Relaxed structures from a DFT study of these cases:
- the reaction O-H* + MoO2Cl2 → O-MoO2Cl* + HCl on TiN(111), with a full layer of O in the places of the next N, and H on one O in three
- the reaction O-H* + MoO2Cl2 → O-MoOCl2(OH)* on TiN(111), with a full layer of O in the places of the next N, and H on one O in three
- MoO2Cl2 adsorbed on TiN(111), with a full layer of O in the places of the next N, and H on one O in three

They can include metastable forms and reference structures, such as a clean host or a free molecule. Learned potentials proposed many of the starting structures, and made any amorphous part.

A slab (ClH3MoN36O26Ti48), relaxed in r2SCAN+rVV10 with the first 48 atoms held:
115
Lattice="10.3475 0 0 -5.1737 8.9612 0 0 0 30" pbc="T T F"
O 1.725 0 6
O 6.898 0 6
O -0.862 1.494 6
O 4.311 1.494 6
O 1.725 2.987 6
O 6.898 2.987 6
O -0.862 4.481 6
O 4.311 4.481 6
O -3.449 5.974 6
O 1.725 5.974 6
O -0.862 7.468 6
O 4.312 7.468 6
Ti 3.449 0 6.95
Ti 8.623 0 6.95
Ti 0.862 1.494 6.95
Ti 6.036 1.494 6.95
Ti -1.725 2.987 6.95
Ti 3.449 2.987 6.95
Ti 0.862 4.481 6.95
Ti 6.036 4.481 6.95
Ti -1.725 5.974 6.95
Ti 3.449 5.974 6.95
Ti -4.311 7.468 6.95
Ti 0.862 7.468 6.95
N 0 0 8.169
N 5.174 0 8.169
N 2.587 1.494 8.169
N 7.761 1.494 8.169
N 0 2.987 8.169
N 5.174 2.987 8.169
N -2.587 4.481 8.169
N 2.587 4.481 8.169
N 0 5.974 8.169
N 5.174 5.974 8.169
N -2.587 7.468 8.169
N 2.587 7.468 8.169
Ti 1.725 0 9.389
Ti 6.898 0 9.389
Ti -0.862 1.494 9.389
Ti 4.311 1.494 9.389
Ti 1.725 2.987 9.389
Ti 6.898 2.987 9.389
Ti -0.862 4.481 9.389
Ti 4.311 4.481 9.389
Ti -3.449 5.974 9.389
Ti 1.725 5.974 9.389
Ti -0.862 7.468 9.389
Ti 4.312 7.468 9.389
N 0.863 1.498 10.611
N 6.038 1.491 10.611
N -1.719 2.987 10.611
N 3.455 2.985 10.613
N 0.863 4.48 10.614
N 6.032 4.479 10.614
N -1.732 5.978 10.614
N 3.447 5.975 10.612
N 0.862 7.463 10.611
N 6.033 7.469 10.612
N -1.728 8.956 10.614
N 3.448 8.96 10.613
Ti -0.003 0.01 11.841
Ti 2.585 1.492 11.843
Ti 7.761 1.503 11.816
Ti 0.003 2.989 11.849
Ti 5.187 2.971 11.839
Ti 2.592 4.467 11.824
Ti 7.756 4.473 11.847
Ti -0.017 5.975 11.826
Ti 5.174 5.973 11.837
Ti -2.602 7.467 11.837
Ti 2.58 7.47 11.847
Ti -0.002 8.96 11.831
N 4.309 1.507 13.056
N 9.481 1.49 13.068
N 1.708 2.984 13.07
N 6.884 2.99 13.057
N -0.852 4.476 13.054
N 4.308 4.481 13.074
N -3.439 5.986 13.07
N 1.728 5.98 13.064
N -0.857 7.468 13.076
N 4.303 7.453 13.054
N -3.439 8.947 13.071
N 1.724 8.951 13.051
Ti 6.025 1.446 14.191
Ti 8.593 3.018 14.189
Ti 0.902 4.538 14.25
Ti 3.487 8.913 14.242
Ti 3.495 0.061 14.251
Ti 0.905 1.428 14.261
Ti 3.371 2.999 14.259
Ti 6.072 4.543 14.254
Ti -1.693 5.899 14.255
Ti 3.457 5.979 14.336
Ti 0.849 7.467 14.339
Ti 5.968 7.474 14.254
O 2.574 7.469 15.242
O 5.187 0.001 15.267
O 10.338 0.012 15.267
O 2.592 1.491 15.256
O 2.592 4.487 15.256
O 7.758 4.461 15.262
O -0.003 5.981 15.255
O 5.171 5.967 15.258
O 7.738 1.489 15.432
O -0.002 2.991 15.366
O 5.17 2.983 15.366
O -2.585 7.465 15.388
H 5.252 2.927 16.337
H -0.122 2.968 16.337
H -2.582 7.464 16.352
Mo 7.764 1.591 17.338
O 6.337 2.394 17.799
O -1.214 2.509 17.765
Cl 2.686 8.531 18.318

A slab (ClH3MoN36O26Ti48), relaxed in r2SCAN+rVV10 with the first 48 atoms held:
115
Lattice="10.3475 0 0 -5.1737 8.9612 0 0 0 30" pbc="T T F"
O 1.725 0 6
O 6.898 0 6
O -0.862 1.494 6
O 4.312 1.494 6
O 1.725 2.987 6
O 6.898 2.987 6
O -0.862 4.481 6
O 4.312 4.481 6
O -3.449 5.974 6
O 1.725 5.974 6
O -0.862 7.468 6
O 4.312 7.468 6
Ti 3.449 0 6.95
Ti 8.623 0 6.95
Ti 0.862 1.494 6.95
Ti 6.036 1.494 6.95
Ti -1.725 2.987 6.95
Ti 3.449 2.987 6.95
Ti 0.862 4.481 6.95
Ti 6.036 4.481 6.95
Ti -1.725 5.974 6.95
Ti 3.449 5.974 6.95
Ti -4.312 7.468 6.95
Ti 0.862 7.468 6.95
N 0 0 8.169
N 5.174 0 8.169
N 2.587 1.494 8.169
N 7.761 1.494 8.169
N 0 2.987 8.169
N 5.174 2.987 8.169
N -2.587 4.481 8.169
N 2.587 4.481 8.169
N 0 5.974 8.169
N 5.174 5.974 8.169
N -2.587 7.468 8.169
N 2.587 7.468 8.169
Ti 1.725 0 9.389
Ti 6.898 0 9.389
Ti -0.862 1.494 9.389
Ti 4.312 1.494 9.389
Ti 1.725 2.987 9.389
Ti 6.898 2.987 9.389
Ti -0.862 4.481 9.389
Ti 4.312 4.481 9.389
Ti -3.449 5.974 9.389
Ti 1.725 5.974 9.389
Ti -0.862 7.468 9.389
Ti 4.312 7.468 9.389
N 0.863 1.503 10.608
N 6.032 1.493 10.609
N -1.716 2.991 10.608
N 3.454 2.986 10.62
N 0.863 4.482 10.618
N 6.034 4.474 10.616
N -1.729 5.977 10.621
N 3.449 5.971 10.609
N -4.309 7.464 10.609
N 0.86 7.465 10.609
N -1.73 8.956 10.617
N 3.447 8.958 10.603
Ti 0.011 0.004 11.812
Ti 2.576 1.49 11.847
Ti 7.757 1.508 11.806
Ti 2.594 4.478 11.838
Ti 7.762 4.466 11.848
Ti -0.006 5.981 11.839
Ti 5.177 5.966 11.836
Ti -2.607 7.467 11.847
Ti 2.581 7.458 11.834
Ti -0.009 8.96 11.835
Ti 0.006 2.996 11.851
Ti 5.187 2.967 11.85
N -0.851 1.512 13.031
N 4.313 7.433 13.023
N 1.699 8.946 13.023
N 4.315 1.507 13.073
N 1.71 2.989 13.077
N 6.883 2.988 13.07
N -0.854 4.47 13.075
N 4.31 4.483 13.082
N -3.44 5.985 13.076
N 1.729 5.983 13.081
N -0.86 7.468 13.083
N -3.44 8.948 13.073
Ti 3.46 8.948 14.091
Ti 6.076 1.432 14.23
Ti 8.564 2.986 14.234
Ti 5.953 7.487 14.247
Ti 3.505 0.061 14.266
Ti 0.893 1.432 14.251
Ti 3.37 2.992 14.26
Ti 0.899 4.539 14.275
Ti 6.065 4.558 14.263
Ti -1.687 5.904 14.262
Ti 3.444 5.986 14.337
Ti 0.865 7.465 14.339
O 5.186 0.001 15.26
O 10.253 0.02 15.302
O 7.821 1.398 15.339
O 2.578 1.489 15.256
O 2.6 4.489 15.265
O 7.76 4.465 15.256
O -0.001 5.988 15.264
O 5.17 5.978 15.252
O 2.627 7.566 15.31
O -0.011 2.971 15.373
O 5.182 2.976 15.387
O -2.602 7.47 15.389
H -0.128 2.799 16.332
H 5.181 2.951 16.352
H -2.632 7.465 16.354
Mo 8.58 0.317 16.976
O -0.937 1.676 17.576
O 7.101 0.273 17.77
Cl 4.499 7.532 17.981
